Relaxed crystal structures

MgRu2Se5 (P63/mmc), relaxed in r2SCAN+rVV10:
{"group": "P6_3/mmc", "cell": {"a": 3.843, "c": 25.144}, "sites": [["Mg", "2a", 0, 0, 0], ["Ru", "4e", 0, 0, 0.1932], ["Se", "2c", "1/3", "2/3", 0.25], ["Se", "4f", "1/3", "2/3", 0.5554], ["Se", "4f", "1/3", "2/3", 0.652]]}

MgRu2Se5 (Pca21), relaxed in r2SCAN+rVV10:
{"group": "Pca2_1", "cell": {"a": 5.99, "b": 16.902, "c": 5.992}, "sites": [["Ru", "4a", 0.4994, 0.088, 0], ["Ru", "4a", -0.0066, 0.2612, 0.0108], ["Se", "4a", 0.3793, 0.0453, 0.3791], ["Se", "4a", 0.6192, 0.1295, 0.6192], ["Se", "4a", 0.3763, 0.2227, 0.1275], ["Se", "4a", 0.6196, 0.3001, 0.8823], ["Se", "4a", 0.4533, 0.416, 0.4255], ["Mg", "4a", 0.4621, 0.4371, -0.001]]}

MgRu2Se5 (Cmc21), relaxed in r2SCAN+rVV10:
{"group": "Cmc2_1", "cell": {"a": 85.153, "b": 5.955, "c": 5.957}, "sites": [["Mg", "4a", 0, 0.203, 0], ["Se", "4a", 0, 0.2359, 0.4402], ["Mg", "8b", 0.0307, 0.2881, 0.4892], ["Se", "8b", 0.0297, 0.2699, 0.9338], ["Mg", "8b", 0.0589, 0.2035, 0.0018], ["Se", "8b", 0.0614, 0.2174, 0.4329], ["Ru", "8b", 0.0932, 0.7433, 0.0115], ["Se", "8b", 0.0856, 0.3686, 0.8839], ["Se", "8b", 0.101, 0.1263, 0.1285], ["Ru", "8b", 0.1277, 0.2493, 0.0004], ["Se", "8b", 0.1194, 0.3689, 0.6196], ["Se", "8b", 0.1362, 0.1295, 0.3796], ["Ru", "8b", 0.1627, 0.75, 0.0001], ["Se", "8b", 0.1542, 0.3699, 0.88], ["Se", "8b", 0.171, 0.1301, 0.1199], ["Ru", "8b", 0.1976, 0.25, 0.0001], ["Se", "8b", 0.1892, 0.37, 0.6201], ["Se", "8b", 0.206, 0.1301, 0.3802], ["Ru", "8b", 0.2325, 0.75, 0.0001], ["Se", "8b", 0.2242, 0.3699, 0.8802], ["Se", "8b", 0.2409, 0.1301, 0.12]]}

MgRu2Se5 (Pmn21), relaxed in r2SCAN+rVV10:
{"group": "Pmn2_1", "cell": {"a": 3.748, "b": 79.484, "c": 5.009}, "sites": [["Ru", "2a", 0, -0.0187, 0.0073], ["Se", "2a", 0, 0.0093, 0.2167], ["Se", "2a", 0, 0.028, 0.7978], ["Ru", "2a", 0, 0.056, 0.0073], ["Se", "2a", 0, -0.0467, 0.7978], ["Se", "2a", 0, -0.0654, 0.2167], ["Ru", "2a", 0, -0.0934, 0.0073], ["Se", "2a", 0, 0.084, 0.2167], ["Se", "2a", 0, 0.1028, 0.7978], ["Ru", "2a", 0, 0.1307, 0.0073], ["Se", "2a", 0, -0.1214, 0.7978], ["Se", "2a", 0, -0.1401, 0.2167], ["Ru", "2a", 0, -0.1681, 0.0072], ["Se", "2a", 0, 0.1587, 0.2167], ["Se", "2a", 0, 0.1775, 0.7978], ["Ru", "2a", 0, 0.2055, 0.0073], ["Se", "2a", 0, -0.1961, 0.7978], ["Se", "2a", 0, -0.2148, 0.2167], ["Ru", "2a", 0, -0.2428, 0.0073], ["Se", "2a", 0, 0.2334, 0.2167], ["Se", "2a", 0, 0.2522, 0.7977], ["Ru", "2a", 0, 0.2801, 0.0075], ["Se", "2a", 0, -0.2708, 0.7978], ["Se", "2a", 0, -0.2896, 0.2168], ["Ru", "2a", 0, -0.3176, 0.008], ["Se", "2a", 0, 0.3081, 0.2173], ["Se", "2a", 0, 0.3268, 0.7986], ["Ru", "2a", 0, 0.3543, 0], ["Se", "2a", 0, -0.3457, 0.7925], ["Se", "2a", 0, -0.3636, 0.207], ["Se", "2a", 0, 0.3853, 0.1801], ["Mg", "2a", 0, 0.3895, 0.6781], ["Se", "2a", 0, -0.4131, 0.1662], ["Mg", "2a", 0, -0.4093, 0.666], ["Se", "2a", 0, 0.436, 0.1667], ["Mg", "2a", 0, 0.4386, 0.6667], ["Se", "2a", 0, -0.463, 0.1667], ["Mg", "2a", 0, -0.4609, 0.6667], ["Se", "2a", 0, 0.4867, 0.1667], ["Mg", "2a", 0, 0.4885, 0.6667]]}

MgRu2Se5 (Pmn21), relaxed in r2SCAN+rVV10:
{"group": "Pmn2_1", "cell": {"a": 3.753, "b": 67.875, "c": 5.964}, "sites": [["Ru", "2a", 0, -0.018, -0.0013], ["Se", "2a", 0, -0.0029, 0.3726], ["Se", "2a", 0, -0.033, 0.6248], ["Ru", "2a", 0, 0.0539, -0.0013], ["Se", "2a", 0, 0.0389, 0.6248], ["Se", "2a", 0, 0.069, 0.3726], ["Ru", "2a", 0, -0.0899, -0.0013], ["Se", "2a", 0, -0.0749, 0.3726], ["Se", "2a", 0, -0.1049, 0.6249], ["Ru", "2a", 0, 0.1259, -0.0013], ["Se", "2a", 0, 0.1108, 0.6249], ["Se", "2a", 0, 0.1409, 0.3726], ["Ru", "2a", 0, -0.1618, -0.0012], ["Se", "2a", 0, -0.1468, 0.3726], ["Se", "2a", 0, -0.1769, 0.6249], ["Ru", "2a", 0, 0.1978, -0.0012], ["Se", "2a", 0, 0.1828, 0.6249], ["Se", "2a", 0, 0.2128, 0.3727], ["Ru", "2a", 0, -0.2338, -0.0012], ["Se", "2a", 0, -0.2187, 0.3726], ["Se", "2a", 0, -0.2488, 0.6251], ["Ru", "2a", 0, 0.2697, -0.0009], ["Se", "2a", 0, 0.2547, 0.6247], ["Se", "2a", 0, 0.2849, 0.3723], ["Ru", "2a", 0, -0.3055, 0], ["Se", "2a", 0, -0.2906, 0.3725], ["Se", "2a", 0, -0.3211, 0.6248], ["Ru", "2a", 0, 0.3412, 0.0133], ["Se", "2a", 0, 0.3265, 0.636], ["Se", "2a", 0, 0.3544, 0.3889], ["Se", "2a", 0, -0.3708, 0.4305], ["Mg", "2a", 0, -0.378, 1.0071], ["Mg", "2a", 0, 0.3999, 0.9897], ["Se", "2a", 0, 0.4045, 0.4337], ["Se", "2a", 0, -0.4289, 0.4364], ["Mg", "2a", 0, -0.4318, -0.0091], ["Mg", "2a", 0, 0.457, -0.0131], ["Se", "2a", 0, 0.4592, 0.4358], ["Se", "2a", 0, -0.4852, 0.4365], ["Mg", "2a", 0, -0.487, -0.0118]]}

MgRu2Se5 (Cmc21), relaxed in r2SCAN+rVV10:
{"group": "Cmc2_1", "cell": {"a": 16.445, "b": 6.002, "c": 6.129}, "sites": [["Mg", "4a", 0, 0.4653, 0.13], ["Se", "4a", 0, 0.16, 0.418], ["Ru", "8b", 0.163, 0.7444, 0.0303], ["Se", "8b", 0.1243, 0.3687, 0.8968], ["Se", "8b", 0.2012, 0.1244, 0.1481]]}

MgRu2Se5 (C2/m), relaxed in r2SCAN+rVV10:
{"group": "C2/m", "cell": {"a": 22.766, "b": 3.768, "c": 7.792, "beta": 112.52}, "sites": [["Ru", "4i", 0.0907, 0, 0.7955], ["Ru", "4i", 0.5864, 0, 0.3042], ["Se", "4i", 0.6249, 0, 0.0384], ["Se", "4i", 0.1614, 0, 0.4137], ["Se", "4i", 0.1971, 0, 0.7661], ["Se", "4i", 0.5606, 0, 0.5778], ["Se", "4i", 0.0123, 0, 0.177], ["Mg", "4i", 0.2163, 0, 0.1571]]}

MgRu2Se5 (Pca21), relaxed in r2SCAN+rVV10:
{"group": "Pca2_1", "cell": {"a": 5.961, "b": 34.024, "c": 5.962}, "sites": [["Mg", "4a", 0.0398, 0.0402, 0], ["Mg", "4a", 0.0451, 0.8911, 0.007], ["Ru", "4a", 0, 0.4563, 0.5066], ["Ru", "4a", 0, 0.631, 0.5066], ["Ru", "4a", 0.0007, 0.7185, 0.0068], ["Ru", "4a", 0.0067, 0.1952, 0.0179], ["Se", "4a", 0.0212, 0.0358, 0.4417], ["Se", "4a", 0.0348, 0.8839, 0.4378], ["Se", "4a", 0.119, 0.2606, 0.1261], ["Se", "4a", 0.1187, 0.176, 0.3902], ["Se", "4a", 0.1199, 0.3478, 0.3865], ["Se", "4a", 0.1201, 0.4354, 0.1266], ["Se", "4a", 0.1199, 0.5228, 0.3867], ["Se", "4a", 0.1199, 0.6101, 0.1265], ["Se", "4a", 0.1205, 0.6974, 0.3861], ["Se", "4a", 0.1237, 0.7855, 0.1349]]}
